Relaxed structures from a DFT study of the etch step (*O)3Si(OH) + HF(g) + HF(g) → (*O)2SiF(OH) + *OH + HF(g) (HF breaking the Si-O back bond, with a second HF as the proton's relay) on α-cristobalite SiO2(101) with 4.9 single silanols per nm²

They can include metastable forms and reference structures, such as a clean host or a free molecule. Learned potentials proposed many of the starting structures, and made any amorphous part.

A slab (F2H18O64Si32), relaxed in r2SCAN+rVV10 with the first 40 atoms held:
116
Lattice="12.8567 0 0 -2.0524 12.6918 0 0 0 25" pbc="T T F"
H 7.08 2.814 6
H 3.353 5.987 6
H -0.375 9.16 6
H 8.755 12.333 6
H 1.73 0.184 6.474
H 10.859 3.357 6.474
H 7.132 6.53 6.474
H 3.405 9.703 6.474
O 5.86 1.102 7.332
O 2.133 4.275 7.332
O 11.262 7.448 7.332
O 7.535 10.621 7.332
Si 6.589 2.542 7.355
Si 2.862 5.715 7.355
Si -0.866 8.888 7.355
Si 8.264 12.061 7.355
Si 2.254 0.295 7.843
O 9.267 0.518 7.774
Si 11.383 3.467 7.843
O 5.539 3.691 7.774
Si 7.656 6.64 7.843
O 1.812 6.864 7.774
Si 3.929 9.813 7.843
O 10.941 10.037 7.774
O 0 2.816 7.898
O 9.129 5.989 7.898
O 5.402 9.162 7.898
O 1.675 12.335 7.898
Si 5.232 0.017 8.345
O 2.383 1.84 8.29
Si 1.505 3.19 8.345
O 11.512 5.013 8.29
Si 10.634 6.363 8.345
O 7.785 8.186 8.29
Si 6.907 9.536 8.345
O 4.058 11.358 8.29
O 7.806 2.577 8.414
O 4.078 5.75 8.414
O 0.351 8.923 8.414
O 9.481 12.096 8.414
Si 9.109 1.721 8.849
Si 10.776 11.237 8.846
O 10.409 2.678 8.863
Si 5.378 4.891 8.852
O 6.678 5.851 8.863
Si 1.647 8.064 8.853
O 2.954 9.018 8.865
O -0.772 12.187 8.866
O 5.251 0.614 9.846
O 1.566 3.838 9.82
O 10.648 7.029 9.818
O 6.906 10.169 9.828
O 5.21 4.293 10.343
O 1.43 7.491 10.345
O 10.532 10.652 10.329
O 8.955 1.147 10.352
O 0.232 2.087 11.215
O 9.275 5.31 11.212
Si 4.67 0.383 11.333
Si 0.948 3.537 11.274
Si 10.047 6.728 11.28
Si 6.331 9.937 11.311
O 5.542 8.533 11.378
O 1.913 11.629 11.426
O -0.12 4.69 11.637
O 3.638 1.568 11.689
O 9.007 7.886 11.725
O 5.331 11.14 11.712
O -0.244 10.13 11.849
Si -1.704 10.804 11.816
Si 9.529 1.363 11.853
Si 5.739 4.49 11.862
Si 1.979 7.628 11.863
O 10.994 0.725 12.046
O 3.461 6.999 11.959
O 7.218 3.87 12.061
O 9.635 2.923 12.243
O 5.859 6.055 12.233
O -1.548 12.355 12.231
Si 12.546 1.05 12.341
Si 8.752 4.271 12.345
O 2.109 9.171 12.328
O 7.569 10.004 12.349
O 5.889 0.483 12.404
O 2.112 3.579 12.395
O 11.24 6.733 12.366
Si 4.971 7.39 12.383
Si 1.224 10.528 12.405
O 8.512 0.59 12.845
Si 3.429 2.734 12.802
O 4.718 3.708 12.839
Si -0.324 5.844 12.757
O 0.976 6.802 12.828
Si 8.844 9.108 12.766
O 10.158 10.03 12.835
Si 5.161 12.34 12.776
O -0.118 1.718 13.812
O 8.919 4.964 13.809
O 5.132 7.839 13.929
O 1.043 11.058 13.909
H 0.759 1.628 14.208
H 9.811 4.953 14.18
O -0.705 5.166 14.186
O 3.092 2.104 14.256
O 8.486 8.554 14.274
H 4.809 8.682 14.25
O 4.864 11.749 14.28
H -0.31 4.312 14.391
H 8.432 7.599 14.398
H 1.691 11.586 14.397
H 3.74 1.523 14.678
H 5.551 11.218 14.725
H 7.287 9.391 14.953
H 3.65 12.328 14.974
F 6.601 9.955 15.328
F 2.785 12.671 15.267

A slab (F2H18O64Si32), relaxed in r2SCAN+rVV10 with the first 40 atoms held:
116
Lattice="12.8567 0 0 -2.0524 12.6918 0 0 0 25" pbc="T T F"
H 7.08 2.814 6
H 3.353 5.987 6
H -0.375 9.16 6
H 8.755 12.333 6
H 1.73 0.184 6.474
H 10.859 3.357 6.474
H 7.132 6.53 6.474
H 3.405 9.703 6.474
O 5.86 1.102 7.332
O 2.133 4.275 7.332
O 11.262 7.448 7.332
O 7.535 10.621 7.332
Si 6.589 2.542 7.355
Si 2.862 5.715 7.355
Si -0.866 8.888 7.355
Si 8.264 12.061 7.355
Si 2.254 0.295 7.843
O 9.267 0.518 7.774
Si 11.383 3.467 7.843
O 5.539 3.691 7.774
Si 7.656 6.64 7.843
O 1.812 6.864 7.774
Si 3.929 9.813 7.843
O 10.941 10.037 7.774
O 0 2.816 7.898
O 9.129 5.989 7.898
O 5.402 9.162 7.898
O 1.675 12.335 7.898
Si 5.232 0.017 8.345
O 2.383 1.84 8.29
Si 1.505 3.19 8.345
O 11.512 5.013 8.29
Si 10.634 6.363 8.345
O 7.785 8.186 8.29
Si 6.907 9.536 8.345
O 4.058 11.358 8.29
O 7.806 2.577 8.414
O 4.078 5.75 8.414
O 0.351 8.923 8.414
O 9.481 12.096 8.414
Si 9.108 1.722 8.848
Si 10.776 11.238 8.849
O 10.409 2.677 8.863
Si 5.377 4.894 8.858
O 6.68 5.847 8.863
Si 1.646 8.065 8.85
O 2.954 9.016 8.866
O -0.773 12.188 8.864
O 5.271 0.622 9.844
O 1.54 3.834 9.821
O 10.68 7.009 9.816
O 6.917 10.14 9.845
O 8.935 1.153 10.35
O 1.418 7.492 10.343
O 10.529 10.668 10.335
O 5.187 4.346 10.368
O 0.142 2.118 11.221
O 9.203 5.335 11.193
Si 9.997 6.746 11.247
Si 4.611 0.359 11.29
Si 0.889 3.554 11.265
O 5.48 8.496 11.32
Si 6.299 9.895 11.313
O 1.759 11.646 11.256
O 3.606 1.576 11.627
O -0.157 4.733 11.615
O 8.983 7.952 11.575
O 5.302 11.119 11.672
Si 9.442 1.382 11.87
Si 5.668 4.525 11.908
Si 1.9 7.661 11.876
Si 11.059 10.835 11.854
O -0.331 10.178 11.968
O 10.906 0.758 12.113
O 7.15 3.925 12.118
O 3.375 7.032 12.059
O 9.546 2.946 12.252
O 5.759 6.081 12.343
O 2.033 9.216 12.307
Si 1.18 10.591 12.348
O -1.639 12.392 12.262
O 5.763 0.351 12.435
Si 12.462 1.093 12.365
O 2.056 3.583 12.384
Si 8.695 4.314 12.351
O 11.15 6.733 12.379
Si 4.895 7.439 12.401
O 7.46 9.889 12.434
O 8.387 0.612 12.823
Si 3.365 2.709 12.76
O 4.639 3.702 12.846
Si -0.399 5.863 12.752
O 0.874 6.859 12.834
Si 8.796 9.03 12.777
O 10.039 10.064 12.834
Si 5.092 12.284 12.773
O -0.173 1.789 13.822
O 8.903 5.03 13.8
O 1.287 11.303 13.804
O 5.027 8.093 13.899
H 0.724 1.736 14.179
O 3.002 1.995 14.177
H 9.799 4.999 14.165
O -0.756 5.149 14.169
H 8.643 7.302 14.188
O 8.617 8.265 14.186
H 3.374 1.121 14.342
H -0.403 4.266 14.326
H 4.242 8.53 14.273
O 4.913 11.637 14.272
H 1.771 10.795 14.473
H 3.897 10.67 14.716
H 5.683 11.166 14.659
H 6.153 9.053 14.794
F 3.3 9.941 15.012
F 6.424 9.794 15.325

A slab (F2H18O64Si32), relaxed in r2SCAN+rVV10 with the first 40 atoms held:
116
Lattice="12.8567 0 0 -2.0524 12.6918 0 0 0 25" pbc="T T F"
H 7.08 2.814 6
H 3.353 5.987 6
H -0.375 9.16 6
H 8.755 12.333 6
H 1.73 0.184 6.474
H 10.859 3.357 6.474
H 7.132 6.53 6.474
H 3.405 9.703 6.474
O 5.86 1.102 7.332
O 2.133 4.275 7.332
O 11.262 7.448 7.332
O 7.535 10.621 7.332
Si 6.589 2.542 7.355
Si 2.862 5.715 7.355
Si -0.866 8.888 7.355
Si 8.264 12.061 7.355
Si 2.254 0.295 7.843
O 9.267 0.518 7.774
Si 11.383 3.467 7.843
O 5.539 3.691 7.774
Si 7.656 6.64 7.843
O 1.812 6.864 7.774
Si 3.929 9.813 7.843
O 10.941 10.037 7.774
O 0 2.816 7.898
O 9.129 5.989 7.898
O 5.402 9.162 7.898
O 1.675 12.335 7.898
Si 5.232 0.017 8.345
O 2.383 1.84 8.29
Si 1.505 3.19 8.345
O 11.512 5.013 8.29
Si 10.634 6.363 8.345
O 7.785 8.186 8.29
Si 6.907 9.536 8.345
O 4.058 11.358 8.29
O 7.806 2.577 8.414
O 4.078 5.75 8.414
O 0.351 8.923 8.414
O 9.481 12.096 8.414
Si 9.109 1.722 8.849
Si 10.775 11.237 8.845
O 10.409 2.678 8.864
Si 5.378 4.892 8.853
O 6.679 5.85 8.862
Si 1.647 8.063 8.856
O 2.952 9.02 8.863
O -0.773 12.186 8.867
O 5.218 0.633 9.833
O 1.543 3.837 9.821
O 10.708 7.013 9.811
O 6.914 10.147 9.858
O 5.209 4.308 10.349
O 1.449 7.486 10.35
O 10.505 10.657 10.323
O 8.947 1.155 10.355
O 0.193 2.11 11.24
O 9.232 5.323 11.168
Si 10.024 6.731 11.232
Si 4.613 0.423 11.312
Si 0.907 3.563 11.274
O 5.479 8.527 11.33
Si 6.295 9.915 11.33
O 1.846 11.676 11.429
O 8.988 7.933 11.534
O -0.159 4.727 11.619
O 3.593 1.62 11.663
Si 11.097 10.804 11.821
O 5.347 11.146 11.773
Si 9.496 1.386 11.864
Si 5.712 4.519 11.876
Si 1.942 7.662 11.886
O -0.296 10.142 11.857
O 10.955 0.748 12.084
O 7.191 3.907 12.099
O 3.416 7.031 12.069
O 9.605 2.95 12.237
O 5.827 6.086 12.247
O -1.609 12.355 12.241
O 5.854 0.534 12.347
Si 8.733 4.304 12.332
O 2.061 9.214 12.305
Si 12.513 1.065 12.364
O 2.069 3.626 12.396
O 11.16 6.74 12.379
Si 4.939 7.427 12.405
Si 1.168 10.562 12.406
O 7.486 9.879 12.467
Si -0.379 5.871 12.749
Si 8.845 8.99 12.741
Si 3.385 2.771 12.793
O 4.68 3.74 12.843
O 0.901 6.851 12.826
O 10.088 10.012 12.813
Si 5.101 12.391 12.779
O 8.463 0.629 12.851
O -0.132 1.725 13.835
O 8.953 5.029 13.778
O 5.046 8.034 13.902
O 0.977 11.086 13.908
H 7.063 10.269 14.021
H 9.846 4.955 14.146
O 8.57 8.231 14.143
H 0.756 1.655 14.212
O 3.038 2.127 14.236
O -0.757 5.177 14.173
H 8.788 7.292 14.201
O 4.716 11.888 14.29
H -0.319 4.351 14.4
H 5.883 7.989 14.373
H 1.613 11.619 14.405
H 3.672 1.527 14.656
H 5.384 11.357 14.765
F 6.824 10.494 14.915
H 3.522 12.44 14.932
F 4.701 0.082 15.243

A slab (F2H18O64Si32), relaxed in r2SCAN+rVV10 with the first 40 atoms held:
116
Lattice="12.8567 0 0 -2.0524 12.6918 0 0 0 25" pbc="T T F"
H 7.08 2.814 6
H 3.353 5.987 6
H -0.375 9.16 6
H 8.755 12.333 6
H 1.73 0.184 6.474
H 10.859 3.357 6.474
H 7.132 6.53 6.474
H 3.405 9.703 6.474
O 5.86 1.102 7.332
O 2.133 4.275 7.332
O 11.262 7.448 7.332
O 7.535 10.621 7.332
Si 6.589 2.542 7.355
Si 2.862 5.715 7.355
Si -0.866 8.888 7.355
Si 8.264 12.061 7.355
Si 2.254 0.295 7.843
O 9.267 0.518 7.774
Si 11.383 3.467 7.843
O 5.539 3.691 7.774
Si 7.656 6.64 7.843
O 1.812 6.864 7.774
Si 3.929 9.813 7.843
O 10.941 10.037 7.774
O 0 2.816 7.898
O 9.129 5.989 7.898
O 5.402 9.162 7.898
O 1.675 12.335 7.898
Si 5.232 0.017 8.345
O 2.383 1.84 8.29
Si 1.505 3.19 8.345
O 11.512 5.013 8.29
Si 10.634 6.363 8.345
O 7.785 8.186 8.29
Si 6.907 9.536 8.345
O 4.058 11.358 8.29
O 7.806 2.577 8.414
O 4.078 5.75 8.414
O 0.351 8.923 8.414
O 9.481 12.096 8.414
Si 10.775 11.237 8.849
Si 9.107 1.72 8.85
O 10.408 2.676 8.864
Si 5.378 4.893 8.857
O 6.681 5.847 8.863
Si 1.649 8.066 8.856
O 2.954 9.02 8.864
O -0.774 12.187 8.865
O 5.264 0.624 9.84
O 1.529 3.815 9.832
O 10.66 7.005 9.822
O 6.936 10.182 9.82
O 8.923 1.145 10.349
O 10.522 10.668 10.338
O 5.194 4.344 10.367
O 1.452 7.516 10.363
O 0.097 2.118 11.24
O 9.224 5.313 11.221
O 5.497 8.479 11.204
Si 4.593 0.386 11.285
Si 0.872 3.542 11.277
Si 9.996 6.737 11.262
Si 6.273 9.899 11.254
O 1.725 11.68 11.275
O 3.603 1.617 11.605
O -0.149 4.744 11.625
O 8.965 7.929 11.608
O 5.232 11.088 11.602
Si 9.411 1.348 11.88
Si 5.67 4.539 11.906
Si 1.921 7.706 11.904
Si 11.042 10.826 11.86
O -0.348 10.179 11.99
O 10.876 0.726 12.123
O 7.146 3.933 12.136
O 3.404 7.109 12.117
O 9.516 2.908 12.277
O 5.771 6.099 12.319
O 2.02 9.26 12.336
O -1.662 12.383 12.28
O 5.757 0.368 12.418
Si 12.427 1.082 12.378
O 2.027 3.541 12.407
Si 8.696 4.295 12.375
O 11.16 6.752 12.383
Si 4.946 7.484 12.369
O 7.427 9.926 12.383
Si 1.157 10.624 12.377
Si 5.055 12.233 12.725
O 8.351 0.556 12.816
Si 3.374 2.72 12.775
O 4.628 3.738 12.849
Si -0.383 5.885 12.754
O 0.891 6.876 12.836
Si 8.738 9.053 12.754
O 10.013 10.044 12.834
O -0.217 1.763 13.842
O 8.927 4.998 13.827
O 5.136 8.251 13.8
O 1.296 11.25 13.863
H 1.042 12.166 14.018
H 0.668 1.701 14.221
O 3.083 1.946 14.167
H 9.827 4.947 14.179
O -0.753 5.188 14.178
H 6.022 8.212 14.186
O 8.376 8.34 14.17
H 4.782 10.519 14.165
O 4.912 11.479 14.185
H 8.727 7.457 14.332
H -0.338 4.345 14.388
H 3.747 1.946 14.888
H 4.482 12.11 15.461
F 4.875 1.869 16.078
H 5.414 1.079 16.168
F 4.206 12.541 16.294

A slab (FH17O64Si32), relaxed in r2SCAN+rVV10 with the first 40 atoms held:
114
Lattice="12.8567 0 0 -2.0524 12.6918 0 0 0 25" pbc="T T F"
H 7.08 2.814 6
H 3.353 5.987 6
H -0.375 9.16 6
H 8.755 12.333 6
H 1.73 0.184 6.474
H 10.859 3.357 6.474
H 7.132 6.53 6.474
H 3.405 9.703 6.474
O 5.86 1.102 7.332
O 2.133 4.275 7.332
O 11.262 7.448 7.332
O 7.535 10.621 7.332
Si 6.589 2.542 7.355
Si 2.862 5.715 7.355
Si -0.866 8.888 7.355
Si 8.264 12.061 7.355
Si 2.254 0.295 7.843
O 9.267 0.518 7.774
Si 11.383 3.467 7.843
O 5.539 3.691 7.774
Si 7.656 6.64 7.843
O 1.812 6.864 7.774
Si 3.929 9.813 7.843
O 10.941 10.037 7.774
O 0 2.816 7.898
O 9.129 5.989 7.898
O 5.402 9.162 7.898
O 1.675 12.335 7.898
Si 5.232 0.017 8.345
O 2.383 1.84 8.29
Si 1.505 3.19 8.345
O 11.512 5.013 8.29
Si 10.634 6.363 8.345
O 7.785 8.186 8.29
Si 6.907 9.536 8.345
O 4.058 11.358 8.29
O 7.806 2.577 8.414
O 4.078 5.75 8.414
O 0.351 8.923 8.414
O 9.481 12.096 8.414
O 10.411 2.661 8.846
Si 1.648 8.062 8.848
Si 9.104 1.714 8.857
Si 5.37 4.891 8.852
O 6.679 5.839 8.863
O 2.954 9.017 8.868
Si 10.773 11.242 8.852
O -0.77 12.183 8.862
O 1.593 3.904 9.785
O 10.717 7.003 9.821
O 6.906 10.154 9.84
O 5.277 0.564 9.873
O 5.122 4.32 10.345
O 1.441 7.465 10.333
O 8.955 1.163 10.377
O 10.496 10.735 10.359
O 0.303 2.181 11.191
O 5.678 8.276 11.216
O 1.637 11.591 11.184
Si 4.568 0.254 11.288
Si 1.007 3.631 11.253
O 8.962 5.747 11.324
Si 10.066 6.918 11.287
Si 6.29 9.775 11.274
O 3.614 1.498 11.645
O -0.065 4.766 11.636
O 9.275 8.286 11.574
O 9.812 3.325 11.661
O 5.112 10.811 11.675
Si 9.606 1.719 11.765
O 7.229 3.847 11.846
Si 5.72 4.401 11.847
Si 1.933 7.673 11.858
Si 11.021 10.946 11.874
O 11 0.945 12.027
O 3.43 7.092 12.034
O -0.443 10.146 12.005
Si 8.713 4.404 12.17
O 1.981 9.235 12.248
O -1.557 12.494 12.23
Si 12.558 1.204 12.33
O 2.22 3.653 12.325
Si 4.984 7.334 12.344
Si 1.075 10.568 12.321
O 5.754 5.928 12.386
O 11.201 6.705 12.413
O 7.405 9.922 12.427
O 5.658 0.065 12.503
Si 3.426 2.665 12.749
O 4.795 3.519 12.841
Si -0.316 5.871 12.795
O 0.93 6.899 12.848
Si 8.817 9.231 12.795
O 9.946 10.375 12.941
Si 4.527 11.527 12.985
O 8.646 1.605 13.051
H 8.5 0.768 13.503
O 8.893 4.783 13.741
O -0.122 1.9 13.793
O 5.094 8.099 13.795
O 1.14 11.281 13.783
F 5.737 12.049 13.882
O 3.729 10.556 14.002
H 0.779 1.927 14.147
H 4.071 9.645 14.078
O 2.973 1.987 14.161
O -0.461 5.181 14.246
H 5.973 8.135 14.194
O 8.513 8.406 14.16
H 3.201 1.057 14.281
H -0.638 4.235 14.27
H 1.956 11.04 14.25
H 8.807 4.051 14.356
H 9.105 7.695 14.421
